Relaxed point defects in CuSCaSrF3 (P4/nmm)

Each is one defect in a periodic cell, named by the atoms that it adds and removes. Nearby atoms may have rearranged, and its site needn't be the most stable one. Unless it was free, the lattice is the bulk crystal's, which may come from another functional.

Sr in place of one F atom (Ca16Cu16F47S16Sr17, charge +1), loosely relaxed in r2SCAN:
112
Lattice="7.8385 7.8385 0 -7.8385 7.8385 0 0 0 14.1056" pbc="T T T"
Cu 1.028 6.872 0.009
Cu -0.887 8.818 0.002
Cu 2.982 8.815 0.021
Cu 1.032 10.771 0.013
S -6.782 8.822 0.069
Cu -4.537 8.818 0.113
Cu 6.609 8.784 0.083
S -2.875 4.869 1.32
S -2.897 12.739 1.325
S 1.01 4.943 1.49
S -2.745 8.81 1.457
S 1.039 8.821 1.459
S 4.863 8.806 1.506
S 1.017 12.714 1.505
Ca -4.502 6.591 2.637
Sr 0.925 0.942 2.693
Ca -4.568 11.045 2.657
Ca -1.291 3.196 2.782
Ca 6.529 6.569 2.769
Ca -0.882 6.912 2.778
Ca 2.881 6.908 2.788
Ca -0.9 10.711 2.78
Ca 2.878 10.736 2.788
F 0.808 2.897 4.03
F -1.048 1.05 4.081
F -4.892 4.915 4.094
F 2.952 4.909 4.101
F -1.015 4.964 4.127
F -2.83 6.847 4.098
F 4.806 6.824 4.149
F 0.997 6.851 4.115
F -0.96 8.817 4.109
F 2.927 8.818 4.109
F -2.868 10.777 4.095
F 0.996 10.786 4.112
F 4.789 10.825 4.143
F -1.034 12.635 4.12
F 0.654 14.746 4.107
Sr 0.975 4.873 5.578
Sr -2.991 8.814 5.556
Sr 0.971 8.82 5.598
Sr 4.869 8.823 5.609
Sr 0.968 12.766 5.576
Sr -2.965 4.93 5.66
Sr -2.962 12.707 5.662
Sr 0.94 0.981 5.811
F 0.976 6.845 7.046
F -1.001 8.818 7.044
F 0.974 10.792 7.046
F -2.943 2.948 7.084
F 0.961 2.953 7.129
F -0.982 4.896 7.078
F 2.914 4.881 7.09
F -2.96 6.887 7.089
F 4.896 6.855 7.082
F -4.918 8.822 7.145
F 2.923 8.82 7.072
F 6.806 8.82 7.148
F -2.959 10.747 7.085
F -0.983 12.744 7.08
F 2.91 12.756 7.089
F 0.962 14.689 7.137
Sr -0.97 10.764 8.55
Sr -0.997 2.958 8.625
Sr 6.842 6.842 8.626
Sr -4.894 6.855 8.626
Sr -0.969 6.875 8.55
Sr 2.928 6.865 8.557
Sr -4.891 10.784 8.626
Sr 2.925 10.776 8.557
F -0.962 4.933 10.031
F 2.941 4.927 10.039
F -2.906 6.871 10.036
F 0.987 6.878 10.031
F 4.875 6.867 10.039
F -0.959 8.82 10.043
F 2.939 8.82 10.042
F -2.905 10.767 10.035
F 0.986 10.763 10.034
F 4.874 10.771 10.037
F -0.963 12.705 10.031
F 2.939 12.712 10.041
F -0.979 0.981 10.087
F 0.983 2.949 10.091
F -6.857 6.855 10.099
F -4.891 8.82 10.108
Ca -2.92 4.894 11.333
Ca 0.992 4.939 11.328
Ca -2.898 8.819 11.337
Ca 0.996 8.82 11.347
Ca 4.883 8.818 11.335
Ca -2.92 12.741 11.335
Ca 0.99 12.701 11.332
Ca 0.977 0.984 11.393
S -1.068 3.048 12.663
S -4.719 6.71 12.677
S -0.879 6.892 12.688
S 2.925 6.908 12.699
S -0.877 10.749 12.698
S 2.931 10.722 12.704
S -4.722 10.92 12.675
S -1.067 14.575 12.67
Cu -0.885 4.963 14.028
Cu 2.944 4.98 14.03
Cu -2.809 6.903 14.009
Cu 4.868 6.891 14.015
Cu -2.811 10.731 14.012
Cu 4.887 10.713 14.022
Cu 2.967 12.637 14.032
Cu 1.026 3.259 14.102
Cu -0.869 12.674 14.058
Cu 1.062 14.378 14.097

Sr in place of one F atom (Ca16Cu16F47S16Sr17, charge +3), relaxed in r2SCAN:
112
Lattice="7.8385 7.8385 0 -7.8385 7.8385 0 0 0 14.1056" pbc="T T T"
Cu -0.951 8.815 0.003
Cu 2.941 8.82 0.007
Cu 6.828 8.816 0.003
Cu -4.9 8.811 0.094
S -2.891 4.822 1.347
S 0.933 4.975 1.342
S 4.946 4.975 1.342
S 0.934 12.661 1.345
S 0.98 8.818 1.418
S 4.9 8.817 1.42
S -6.83 8.816 1.489
S -2.972 8.816 1.492
Ca 2.94 3.582 2.384
Ca -4.899 6.217 2.394
Ca -1.047 2.934 2.703
Ca -0.907 6.859 2.7
Ca 6.786 6.857 2.701
Ca 2.94 6.983 2.746
Ca 2.942 10.65 2.747
Ca -0.907 10.771 2.698
Sr -4.907 8.821 3.732
F 2.938 5.073 4.043
F 2.939 12.559 4.045
F 1.357 2.778 4.124
F -2.904 2.917 4.081
F -0.978 4.897 4.055
F 0.949 6.877 4.078
F 4.93 6.876 4.079
F -6.473 7.019 4.132
F -3.338 7.023 4.134
F -0.98 8.815 4.064
F 2.94 8.816 4.104
F 6.858 8.812 4.065
F -3.333 10.614 4.128
F 0.949 10.755 4.079
F -0.985 12.728 4.054
Sr -2.952 4.912 5.565
Sr 0.991 4.887 5.565
Sr 4.886 4.885 5.564
Sr 1.038 8.816 5.6
Sr 4.839 8.816 5.6
Sr 0.991 12.749 5.565
Sr 0.608 0.979 5.807
Sr -2.572 8.819 5.804
F -4.901 8.82 6.246
F -2.956 2.987 7.047
F 2.938 4.844 7.036
F -4.9 4.952 7.037
F 0.994 6.809 7.048
F 4.883 6.808 7.048
F 0.995 10.826 7.048
F 0.934 2.908 7.129
F -0.982 4.899 7.051
F -2.901 6.896 7.129
F 2.939 8.818 7.092
F -2.896 10.745 7.13
F -0.979 12.738 7.05
F 0.939 14.733 7.129
F -0.788 8.818 7.245
F 6.663 8.818 7.247
Sr -1.032 2.984 8.639
Sr 2.939 2.97 8.571
Sr -4.9 6.826 8.571
Sr -0.932 6.815 8.637
Sr 2.939 6.838 8.557
Sr 6.808 6.814 8.639
Sr -0.93 10.821 8.638
Sr 2.939 10.797 8.558
F -4.9 8.817 9.97
F 2.939 8.818 10.016
F 0.989 2.938 10.059
F -4.9 4.924 10.053
F -0.981 4.9 10.121
F 2.938 4.872 10.053
F 1.006 6.835 10.081
F 4.871 6.834 10.081
F -6.849 6.86 10.059
F -2.951 6.86 10.059
F -0.977 8.818 10.077
F 6.854 8.818 10.076
F -2.951 10.776 10.06
F 1.007 10.802 10.082
F 4.871 10.802 10.083
F -0.98 12.737 10.122
Ca 0.973 0.979 11.345
Ca -2.935 8.818 11.344
Ca 0.994 8.818 11.329
Ca 4.883 8.818 11.329
Ca -2.954 4.915 11.366
Ca 0.993 4.883 11.366
Ca 4.884 4.883 11.366
Ca 0.994 12.754 11.366
S -0.955 2.911 12.728
S -1.004 6.882 12.728
S 2.94 6.914 12.676
S 6.882 6.881 12.727
S 2.939 10.727 12.679
S -1.005 10.75 12.729
S -4.9 6.865 12.79
S -4.9 10.772 12.794
Cu 2.939 5.011 13.921
Cu 2.944 12.635 13.925
Cu -0.98 4.893 14.014
Cu 0.986 6.92 14.018
Cu 4.894 6.92 14.018
Cu 0.986 10.717 14.018
Cu 4.894 10.716 14.02
Cu -0.979 12.733 14.014
Cu 0.95 2.888 14.097
Cu -6.892 6.901 14.095
Cu -2.907 6.903 14.095
Cu -2.911 10.724 14.097

Sr in place of one F atom (Ca16Cu16F47S16Sr17, charge -1), loosely relaxed in r2SCAN:
112
Lattice="7.8385 7.8385 0 -7.8385 7.8385 0 0 0 14.1056" pbc="T T T"
Cu 0.985 6.886 0.005
Cu 1.3 3.204 0.146
Cu 6.464 8.768 0.117
Cu -4.576 8.422 0.422
Cu -6.204 6.678 0.514
S -2.897 4.901 1.393
S 4.921 4.92 1.355
S 0.921 12.576 1.424
S 0.973 4.97 1.471
S 1.038 8.781 1.483
S 4.75 8.837 1.495
S -2.661 8.901 1.47
Sr -6.837 8.819 2.515
Ca -4.494 10.958 2.734
Ca -1.208 14.413 2.74
Ca -1.239 3.181 2.76
Ca -0.862 6.923 2.777
Ca 2.916 6.884 2.765
Ca -0.856 10.715 2.773
Ca 2.885 10.746 2.765
Ca -4.505 6.662 2.855
F 6.82 8.818 3.989
F 0.746 2.905 4.059
F 2.971 4.898 4.103
F -0.994 4.957 4.128
F 1.032 6.844 4.127
F 4.856 6.82 4.131
F -0.917 8.82 4.129
F 2.949 8.809 4.115
F -2.757 10.804 4.141
F 1.028 10.78 4.138
F 4.832 10.812 4.141
F -0.989 12.671 4.135
F 2.956 12.694 4.147
F 0.763 14.738 4.066
F -2.72 6.855 4.186
Sr 0.991 4.853 5.556
Sr -2.979 8.837 5.575
Sr 0.991 8.816 5.596
Sr 4.914 8.817 5.565
Sr -2.942 12.719 5.645
Sr 0.98 12.777 5.576
Sr -2.935 4.918 5.658
Sr -6.834 8.826 5.712
F 0.975 6.837 7.036
F 0.969 10.799 7.047
F 0.966 2.948 7.118
F -4.913 4.917 7.091
F -0.965 4.893 7.07
F 2.925 4.893 7.079
F -2.957 6.878 7.101
F 4.894 6.865 7.063
F -0.966 8.831 7.068
F 2.951 8.825 7.054
F 6.827 8.825 7.105
F -2.954 10.776 7.108
F 4.893 10.774 7.069
F -0.975 12.752 7.08
F 0.963 14.7 7.116
F -4.908 8.831 7.191
Sr -0.977 6.885 8.54
Sr 2.909 6.875 8.54
Sr 2.904 10.777 8.547
Sr -1.002 2.954 8.599
Sr 2.93 2.954 8.62
Sr -4.912 6.867 8.617
Sr 6.835 6.86 8.601
Sr -0.981 10.773 8.562
F -0.978 4.945 9.982
F 2.901 4.942 10.004
F -2.924 6.89 10.004
F 0.965 6.888 10.017
F 4.843 6.885 9.974
F -0.992 8.823 10.031
F 2.897 8.827 10.021
F -2.932 10.769 10.024
F 0.963 10.785 10.032
F 4.841 10.773 9.971
F -0.98 12.723 10.005
F 2.891 12.72 10.011
F 0.956 2.956 10.078
F -4.922 8.831 10.103
F 6.827 8.83 10.051
F 0.954 14.703 10.079
Ca -2.963 4.911 11.289
Ca 0.963 4.938 11.35
Ca 4.88 4.918 11.319
Ca 4.852 8.826 11.34
Ca 0.935 0.988 11.37
Ca -2.943 8.82 11.376
Ca 0.947 8.836 11.354
Ca 0.955 12.74 11.386
S -1.222 3.139 12.557
S 3.073 3.139 12.642
S -4.729 6.705 12.627
S 6.638 6.737 12.59
S -0.908 6.892 12.675
S 2.867 6.923 12.669
S 2.868 10.736 12.671
S -0.946 10.753 12.671
S 0.785 1.057 14.043
Cu -0.836 4.84 14.041
Cu -2.779 6.774 14.013
Cu 4.831 6.864 14.025
Cu -2.926 10.636 13.996
Cu 4.861 10.755 14.041
Cu -0.857 12.796 14.023
Cu 3.01 5.034 14.076
Cu -0.893 8.811 14.079
Cu 2.906 8.826 14.097
Cu 0.966 10.709 14.099
Cu 3.044 12.571 14.077

Sr in place of one F atom (Ca16Cu16F47S16Sr17, charge +2, atomic moments summing to 0.3 μB), loosely relaxed in r2SCAN:
112
Lattice="7.8385 7.8385 0 -7.8385 7.8385 0 0 0 14.1056" pbc="T T T"
Cu -0.697 4.958 0.014
Cu 2.658 4.954 0.036
Cu -0.971 8.844 0.003
Cu 2.995 8.826 0.013
Cu 6.645 9.001 0.029
Cu -4.657 9.032 0.099
S -6.822 8.437 0.489
S 4.887 4.948 1.237
S -2.963 4.965 1.206
S 0.963 12.612 1.421
S 1.017 8.748 1.466
S -2.865 8.848 1.459
S 4.956 8.847 1.534
S 0.942 4.436 1.691
Ca -4.682 6.674 2.493
Ca -1.129 14.345 2.529
Ca -1.584 3.319 2.701
Ca -4.423 11.135 2.73
Ca -0.943 6.892 2.792
Ca 2.983 6.955 2.788
Ca -0.886 10.676 2.785
Ca 2.776 10.764 2.768
Sr 0.876 1.53 2.94
F -5.014 5.05 4.034
F 1 6.812 4.048
F -2.957 6.877 4.03
F -0.967 12.657 4.031
F -1.032 4.966 4.116
F 3.078 5.1 4.075
F 5.07 6.931 4.065
F -0.966 8.768 4.108
F 2.954 8.797 4.101
F -2.787 10.77 4.142
F 0.978 10.755 4.134
F 4.582 10.887 4.126
F 0.378 15.121 4.079
F -0.791 2.064 4.515
F 2.091 2.718 4.598
Sr 1.019 4.818 5.552
Sr -2.99 4.952 5.632
Sr -2.96 8.812 5.588
Sr 0.996 8.767 5.597
Sr 4.95 8.877 5.584
Sr -2.893 12.767 5.634
Sr 0.942 12.775 5.576
Sr 0.952 0.985 5.99
F -0.976 4.875 7.038
F 1.002 6.79 7.024
F -0.989 8.772 7.03
F 2.973 8.795 7.032
F 0.973 10.773 7.014
F -2.928 2.968 7.075
F 2.965 4.867 7.061
F -2.96 6.87 7.086
F 4.926 6.881 7.06
F -2.939 10.761 7.06
F -0.967 12.739 7.089
F 2.898 12.743 7.062
F 0.966 2.985 7.23
F -4.854 8.795 7.165
F 6.803 8.796 7.225
F 0.974 14.646 7.171
Sr -0.954 6.821 8.522
Sr 2.947 6.835 8.523
Sr -0.977 10.726 8.516
Sr 2.936 10.736 8.511
Sr -1 2.95 8.64
Sr -4.882 6.815 8.642
Sr -4.876 10.778 8.623
Sr -1.005 14.654 8.653
F -2.891 6.828 10.033
F 0.997 6.823 10.028
F -0.968 8.767 10.023
F 2.944 8.776 10.025
F -2.915 10.736 10.047
F 0.984 10.706 9.993
F -0.987 12.653 10.021
F 2.947 12.656 10.012
F 0.99 2.898 10.116
F -0.965 4.904 10.062
F 2.947 4.899 10.053
F 4.86 6.831 10.057
F -4.904 8.787 10.095
F 6.873 8.792 10.113
F 4.872 10.745 10.053
F 0.979 14.645 10.093
Ca -2.935 4.874 11.33
Ca 0.992 4.877 11.318
Ca -2.923 8.787 11.297
Ca 0.988 8.771 11.285
Ca 4.891 8.795 11.307
Ca 0.982 12.636 11.257
Ca -2.94 12.704 11.336
Ca -6.85 8.746 11.448
S -4.789 6.687 12.608
S -1.093 14.541 12.635
S -1.028 2.99 12.682
S 2.907 10.649 12.681
S -0.937 10.663 12.652
S -4.844 10.828 12.691
S -0.928 6.811 12.764
S 2.916 6.816 12.798
Cu 0.944 14.158 13.798
Cu -2.944 7.052 13.94
Cu 0.983 2.977 14.01
Cu 0.979 7.053 14
Cu 4.914 7.051 14.003
Cu -2.86 10.809 13.999
Cu 4.827 10.801 13.988
Cu -0.98 12.568 13.985
Cu 2.889 12.602 13.952
Cu 0.975 10.7 14.074

Sr in place of one S atom (Ca16Cu16F48S15Sr17, charge +2), relaxed in r2SCAN:
112
Lattice="7.8385 7.8385 0 -7.8385 7.8385 0 0 0 14.1056" pbc="T T T"
Cu -0.776 0.982 -0.001
Cu 0.978 2.763 0.014
Cu -6.862 7.037 0.011
Cu -1.023 8.819 -0.001
Cu 2.978 8.82 -0.001
S -2.938 4.898 1.297
S 4.899 4.898 1.296
S 0.982 4.813 1.381
S -3.045 8.818 1.394
S 0.978 8.821 1.369
S 4.996 8.818 1.393
S 0.982 12.833 1.383
Sr -6.855 8.815 2.455
Ca -1.262 3.222 2.671
Ca 3.226 3.227 2.672
Ca -4.608 6.567 2.676
Ca 6.568 6.575 2.674
Ca -0.939 6.899 2.738
Ca 2.898 6.9 2.737
Ca -0.939 10.736 2.738
Ca 2.901 10.732 2.738
F -0.918 0.97 3.921
F 0.979 2.881 3.918
F -6.851 6.911 3.924
F -4.956 8.817 3.925
F 0.98 6.857 4.04
F -0.98 8.817 4.041
F 2.94 8.816 4.042
F 0.98 10.776 4.04
F -0.997 4.945 4.084
F 2.958 4.947 4.086
F -2.889 6.838 4.088
F 4.848 6.839 4.087
F -2.891 10.797 4.086
F 4.855 10.794 4.086
F -0.998 12.69 4.085
F 2.961 12.683 4.087
Sr 0.979 4.902 5.549
Sr 0.98 12.731 5.549
Sr -2.937 4.896 5.635
Sr 4.899 4.898 5.634
Sr -2.935 8.817 5.55
Sr 0.98 8.817 5.562
Sr 4.897 8.817 5.55
Sr -6.857 8.816 5.709
F 0.981 2.945 7.041
F 0.98 6.85 7.032
F -4.891 8.818 7.043
F -0.987 8.819 7.034
F 2.947 8.818 7.032
F 6.853 8.817 7.042
F 0.98 10.784 7.034
F 0.981 14.688 7.042
F -0.963 4.891 7.058
F 2.924 4.891 7.058
F -2.947 6.872 7.057
F 4.907 6.872 7.058
F -2.947 10.763 7.057
F 4.908 10.761 7.057
F -0.964 12.745 7.057
F 2.926 12.745 7.057
Sr -0.976 6.863 8.547
Sr 2.936 6.863 8.548
Sr -0.976 10.775 8.548
Sr 2.937 10.774 8.548
Sr -0.987 2.947 8.573
Sr 2.947 2.947 8.573
Sr -4.891 6.851 8.573
Sr 6.852 6.851 8.573
F -0.979 0.98 10.037
F -2.943 2.944 10.045
F 0.98 2.94 10.037
F -0.981 4.905 10.047
F 2.941 4.905 10.047
F -6.858 6.86 10.036
F -2.935 6.857 10.046
F 0.98 6.861 10.037
F 4.895 6.857 10.045
F -4.9 8.819 10.038
F -0.979 8.819 10.037
F 2.938 8.819 10.037
F -2.935 10.783 10.045
F 0.98 10.78 10.037
F -0.982 12.734 10.048
F 2.942 12.733 10.048
Ca -2.939 4.899 11.334
Ca 0.98 4.9 11.322
Ca 4.899 4.9 11.335
Ca -2.939 8.82 11.318
Ca 0.98 8.82 11.334
Ca 4.899 8.82 11.317
Ca 0.98 12.74 11.323
Ca 0.979 0.981 11.351
S -0.979 2.946 12.712
S 2.936 2.945 12.713
S -4.903 6.857 12.713
S -0.971 6.872 12.709
S 2.927 6.873 12.707
S -0.969 10.769 12.711
S 2.927 10.768 12.708
S -0.98 14.695 12.712
Cu -0.917 4.921 14.023
Cu 2.881 4.923 14.023
Cu -2.926 6.931 14.01
Cu 4.882 6.933 14.009
Cu -2.924 10.701 14.01
Cu 4.883 10.702 14.009
Cu -0.916 12.721 14.025
Cu 2.881 12.718 14.024
Cu 0.979 6.831 14.103
Cu -5.106 8.82 14.1
Cu 0.981 10.813 14.104

Sr in place of one S atom (Ca16Cu16F48S15Sr17, charge +4), relaxed in r2SCAN:
112
Lattice="7.8385 7.8385 0 -7.8385 7.8385 0 0 0 14.1056" pbc="T T T"
Cu 0.983 6.845 -0.001
Cu -1.032 8.82 0.014
Cu 2.991 8.818 0.014
Cu 0.978 10.805 -0.001
S -2.941 4.898 1.347
S -2.938 12.736 1.347
S 0.98 8.821 1.36
S 0.982 4.912 1.482
S -2.926 8.817 1.492
S 4.887 8.818 1.491
S 0.98 12.725 1.483
Sr 0.979 0.981 1.996
Ca -1.269 3.22 2.766
Ca -4.611 6.576 2.768
Ca 6.571 6.576 2.767
Ca -0.93 6.906 2.805
Ca 2.89 6.906 2.805
Ca -0.929 10.728 2.803
Ca 2.889 10.728 2.803
Ca -4.609 11.059 2.767
F -0.853 0.981 3.68
F 0.98 2.809 3.665
F -6.858 6.994 3.666
F -5.026 8.82 3.68
F -0.997 4.943 4.133
F 2.957 4.943 4.133
F -2.891 6.841 4.134
F 4.85 6.841 4.134
F 0.98 6.864 4.078
F -0.972 8.817 4.08
F 2.932 8.817 4.079
F -2.888 10.793 4.135
F 0.98 10.769 4.079
F 4.848 10.793 4.134
F -0.996 12.691 4.133
F 2.956 12.69 4.133
Sr -6.858 8.816 5.543
Sr 0.981 4.916 5.581
Sr -2.924 8.815 5.584
Sr 0.981 8.815 5.609
Sr 4.883 8.815 5.583
Sr 0.981 12.722 5.581
Sr -2.94 4.899 5.686
Sr 4.899 4.9 5.686
F -0.95 0.979 6.973
F 0.98 2.909 6.97
F -6.858 6.886 6.972
F -4.928 8.817 6.974
F 0.98 10.792 7.05
F -0.955 4.881 7.082
F 2.915 4.881 7.083
F 0.98 6.842 7.051
F -2.957 6.882 7.084
F 4.918 6.882 7.084
F -0.994 8.818 7.052
F 2.954 8.818 7.052
F -2.957 10.753 7.083
F 4.917 10.753 7.082
F -0.954 12.755 7.083
F 2.915 12.754 7.083
Sr -0.981 6.856 8.543
Sr 2.941 6.857 8.542
Sr -0.981 10.78 8.544
Sr 2.941 10.78 8.544
Sr -0.961 2.921 8.552
Sr 2.921 2.921 8.552
Sr -4.917 6.876 8.551
Sr 6.878 6.877 8.551
F 0.98 6.87 10.023
F -0.969 8.818 10.024
F 2.929 8.818 10.024
F 0.98 10.769 10.023
F -0.977 0.98 10.074
F -2.922 2.944 10.059
F 0.98 2.938 10.073
F -4.894 4.917 10.062
F -0.983 4.882 10.061
F 2.943 4.882 10.061
F -6.858 6.862 10.073
F -2.956 6.855 10.059
F 4.916 6.856 10.059
F -4.901 8.818 10.074
F -2.957 10.783 10.059
F -0.984 12.756 10.062
Ca 0.98 0.981 11.348
Ca -2.938 4.899 11.291
Ca 0.98 4.949 11.259
Ca 4.898 4.899 11.29
Ca -2.89 8.819 11.257
Ca 0.98 8.819 11.304
Ca 4.85 8.819 11.257
Ca 0.98 12.689 11.259
S -0.955 6.88 12.679
S 2.918 6.879 12.678
S -0.957 10.757 12.677
S 2.915 10.755 12.678
S -0.928 2.887 12.847
S -4.951 6.914 12.846
S 6.913 6.916 12.847
S -4.952 10.721 12.848
Cu 0.979 3.375 13.974
Cu -0.993 5.01 14.049
Cu 2.957 5.001 14.04
Cu -2.842 6.824 13.998
Cu 4.804 6.825 13.998
Cu -4.46 8.817 13.995
Cu 6.42 8.82 13.992
Cu -2.844 10.811 13.998
Cu 4.803 10.812 13.998
Cu -1.001 12.64 14.029
Cu 2.961 12.635 14.032
Cu 0.981 14.262 13.976

Sr in place of one S atom (Ca16Cu16F48S15Sr17, charge -2), loosely relaxed in r2SCAN:
112
Lattice="7.8385 7.8385 0 -7.8385 7.8385 0 0 0 14.1056" pbc="T T T"
Cu 0.977 2.741 0.427
Cu -6.863 7.055 0.432
Cu -0.801 0.975 0.513
Cu -5.082 8.814 0.504
S -2.939 4.899 1.249
S 4.9 4.9 1.249
S 0.981 5.09 1.423
S -2.777 8.82 1.398
S 0.979 8.816 1.434
S 4.735 8.819 1.398
S 0.981 12.542 1.423
Ca -1.233 3.21 2.593
Ca 3.192 3.211 2.589
Ca -4.652 6.581 2.592
Ca -1.228 14.421 2.596
Sr 0.981 0.98 2.703
Ca -0.924 6.924 2.689
Ca 2.883 6.924 2.69
Ca -0.922 10.707 2.69
Ca 2.881 10.707 2.69
F -0.96 0.982 4.14
F 0.979 2.936 4.115
F -0.993 4.957 4.084
F 2.952 4.955 4.083
F -2.897 6.844 4.071
F 4.855 6.844 4.073
F -6.86 6.861 4.114
F 0.979 6.879 4.104
F -4.92 8.82 4.141
F -0.966 8.815 4.109
F 2.926 8.815 4.109
F -2.893 10.79 4.072
F 0.979 10.753 4.106
F 4.852 10.79 4.074
F -0.99 12.674 4.085
F 2.95 12.675 4.084
Sr 0.981 4.907 5.536
Sr -2.94 8.816 5.533
Sr 4.898 8.816 5.534
Sr 0.981 12.731 5.537
Sr -2.94 4.9 5.572
Sr 4.898 4.9 5.572
Sr 0.981 8.815 5.563
Sr 0.98 0.979 5.778
F -2.922 2.934 7.041
F -4.904 4.915 7.045
F -0.974 4.884 7.044
F 2.934 4.884 7.044
F -2.955 6.864 7.042
F 0.98 6.853 7.037
F 4.916 6.864 7.043
F -0.988 8.82 7.033
F 2.948 8.82 7.034
F -2.956 10.771 7.041
F 0.98 10.782 7.035
F -0.974 12.754 7.044
F 0.98 2.962 7.104
F -4.878 8.82 7.113
F 6.838 8.82 7.112
F 0.98 14.676 7.104
Sr -0.977 6.865 8.532
Sr 2.937 6.865 8.531
Sr -0.976 10.775 8.532
Sr 2.938 10.775 8.532
Sr -0.982 2.944 8.623
Sr 2.942 2.944 8.623
Sr -4.896 6.858 8.623
Sr 6.857 6.858 8.623
F -0.974 4.937 9.976
F 2.934 4.937 9.976
F -2.907 6.871 9.978
F 0.98 6.868 9.988
F 4.867 6.871 9.979
F -0.976 8.82 9.99
F 2.937 8.82 9.99
F -2.907 10.771 9.977
F 0.98 10.775 9.988
F 4.867 10.771 9.978
F -0.974 12.704 9.976
F 2.935 12.704 9.976
F -0.971 0.983 10.058
F 0.98 2.941 10.05
F -6.858 6.864 10.05
F -4.907 8.821 10.058
Ca -2.938 4.901 11.346
Ca 4.9 4.901 11.346
Ca 0.98 8.821 11.327
Ca 0.98 4.889 11.351
Ca -2.955 8.821 11.357
Ca 4.917 8.821 11.358
Ca 0.981 12.753 11.351
Ca 0.981 0.983 11.635
S -1.067 3.046 12.55
S 3.029 3.048 12.548
S -4.81 6.756 12.55
S -1.066 14.595 12.551
S -0.963 6.881 12.657
S 2.924 6.882 12.656
S -0.962 10.758 12.657
S 2.923 10.757 12.657
Cu -0.828 4.842 14.01
Cu 2.789 4.843 14.01
Cu 0.98 6.906 14.007
Cu -3.001 6.995 13.995
Cu 4.961 6.993 13.995
Cu -0.922 8.819 14.039
Cu 2.881 8.818 14.041
Cu -3.001 10.643 13.994
Cu 4.961 10.644 13.995
Cu 0.98 10.728 14.008
Cu -0.829 12.796 14.01
Cu 2.79 12.795 14.009

Sr in place of one S atom (Ca16Cu16F48S15Sr17, charge +1, atomic moments summing to 0.5 μB), relaxed in r2SCAN:
112
Lattice="7.8385 7.8385 0 -7.8385 7.8385 0 0 0 14.1056" pbc="T T T"
Cu -0.791 0.982 0.129
Cu 0.98 2.748 0.079
Cu -6.859 7.052 0.07
Cu -5.087 8.819 0.13
S -2.939 4.898 1.274
S 4.9 4.899 1.273
S 0.98 4.812 1.374
S -2.86 8.817 1.407
S 0.979 8.819 1.393
S 4.817 8.818 1.407
S 0.98 12.829 1.374
Sr -6.857 8.814 2.513
Ca -1.287 3.177 2.628
Ca -4.591 6.618 2.631
Ca 6.547 6.62 2.629
Ca -4.59 11.015 2.629
Ca -0.934 6.905 2.725
Ca 2.892 6.903 2.725
Ca -0.933 10.731 2.724
Ca 2.894 10.729 2.725
F -0.958 0.966 3.96
F 0.971 2.881 3.959
F -6.848 6.913 3.964
F 0.979 6.854 4.044
F -4.92 8.824 3.961
F 0.98 10.781 4.044
F -1.002 4.925 4.055
F 2.96 4.922 4.055
F -2.877 6.844 4.08
F 4.833 6.843 4.079
F -0.962 8.817 4.073
F 2.922 8.817 4.073
F -2.873 10.793 4.079
F 4.838 10.79 4.079
F -0.999 12.713 4.055
F 2.962 12.707 4.054
Sr 0.98 4.888 5.523
Sr -2.933 8.818 5.544
Sr 4.892 8.817 5.544
Sr 0.982 12.747 5.523
Sr -2.94 4.898 5.603
Sr 4.899 4.899 5.602
Sr 0.981 8.817 5.568
Sr -6.857 8.817 5.713
F -0.966 4.889 7.042
F 2.927 4.889 7.042
F 0.98 6.843 7.025
F -0.987 8.819 7.043
F 2.947 8.818 7.044
F 0.98 10.792 7.025
F -0.966 12.748 7.042
F 2.927 12.748 7.043
F -2.93 2.929 7.05
F 0.98 2.948 7.052
F -2.947 6.867 7.051
F 4.909 6.867 7.051
F -4.887 8.818 7.054
F 6.848 8.818 7.053
F -2.947 10.768 7.05
F 0.98 14.687 7.053
Sr -0.975 6.855 8.543
Sr 2.935 6.856 8.543
Sr -0.975 10.782 8.544
Sr 2.936 10.782 8.543
Sr -0.984 2.95 8.578
Sr 2.944 2.95 8.578
Sr -4.894 6.849 8.578
Sr -0.984 14.688 8.579
F -0.975 0.981 10.037
F 0.98 2.941 10.049
F -0.981 4.905 10.043
F 2.941 4.905 10.043
F -2.93 6.856 10.034
F 0.98 6.859 10.02
F 4.891 6.856 10.035
F -4.902 8.819 10.037
F -0.982 8.819 10.027
F 2.943 8.819 10.027
F -2.93 10.783 10.034
F 0.98 10.78 10.02
F 4.891 10.783 10.035
F -0.981 12.733 10.043
F 2.942 12.733 10.043
F -6.858 6.861 10.05
Ca 0.98 4.901 11.339
Ca -2.946 8.819 11.333
Ca 0.98 8.819 11.329
Ca 4.906 8.819 11.333
Ca 0.98 12.739 11.338
Ca 0.981 0.982 11.401
Ca -2.939 4.9 11.352
Ca 4.899 4.9 11.352
S -1.008 2.933 12.708
S -4.872 6.867 12.707
S -0.951 6.868 12.687
S 2.909 6.867 12.686
S 6.831 6.868 12.708
S -4.871 10.772 12.708
S -0.95 10.771 12.687
S 2.91 10.771 12.687
Cu -0.914 4.914 14.016
Cu 2.875 4.914 14.016
Cu -2.915 6.963 14.003
Cu 4.871 6.965 14.003
Cu -2.912 10.67 14.004
Cu 4.872 10.671 14.004
Cu -0.913 12.725 14.016
Cu 2.874 12.724 14.016
Cu 0.979 6.832 14.103
Cu -0.945 8.818 14.097
Cu 2.901 8.819 14.096
Cu 0.98 10.808 14.103
